Relaxed crystal structures

MgNi2Sn (Fm-3m), relaxed in PBE:
{"group": "Fm-3m", "cell": {"a": 6.181}, "sites": [["Sn", "4a", 0, 0, 0], ["Mg", "4b", 0.5, 0.5, 0.5], ["Ni", "8c", 0.25, 0.25, 0.25]]}

MgNiPdSn (F-43m), relaxed in r2SCAN:
{"group": "F-43m", "cell": {"a": 6.294}, "sites": [["Sn", "4a", 0, 0, 0], ["Mg", "4b", 0.5, 0.5, 0.5], ["Ni", "4c", 0.25, 0.25, 0.25], ["Pd", "4d", 0.75, 0.75, 0.75]]}

Th2Ni2SnBi (P-4m2), relaxed in r2SCAN:
{"group": "P-4m2", "cell": {"a": 4.67, "c": 6.603}, "sites": [["Sn", "1a", 0, 0, 0], ["Bi", "1c", 0.5, 0.5, 0.5], ["Th", "1b", 0.5, 0.5, 0], ["Th", "1d", 0, 0, 0.5], ["Ni", "2g", 0, 0.5, 0.2346]]}

Mg2Ni3Sn2 (R3m), relaxed in r2SCAN:
{"group": "R3m", "cell": {"a": 4.31, "c": 20.847}, "sites": [["Sn", "3a", 0, 0, 0], ["Ni", "3a", 0, 0, 0.1235], ["Mg", "3a", 0, 0, 0.2485], ["Ni", "3a", 0, 0, 0.3773], ["Sn", "3a", 0, 0, 0.5047], ["Ni", "3a", 0, 0, 0.6319], ["Mg", "3a", 0, 0, 0.7582]]}

SrNiPbSn (Cmcm), relaxed in r2SCAN:
{"group": "Cmcm", "cell": {"a": 4.646, "b": 18.798, "c": 4.637}, "sites": [["Sr", "4c", 0, 0.1114, 0.25], ["Ni", "4c", 0, 0.3126, 0.25], ["Pb", "4c", 0, 0.4498, 0.25], ["Sn", "4c", 0, 0.749, 0.25]]}

SrNiPbSn (Cmcm), relaxed in PBE:
{"group": "Cmcm", "cell": {"a": 4.68, "b": 19.016, "c": 4.692}, "sites": [["Sr", "4c", 0, 0.1125, 0.25], ["Ni", "4c", 0, 0.3127, 0.25], ["Pb", "4c", 0, 0.4497, 0.25], ["Sn", "4c", 0, 0.7489, 0.25]]}
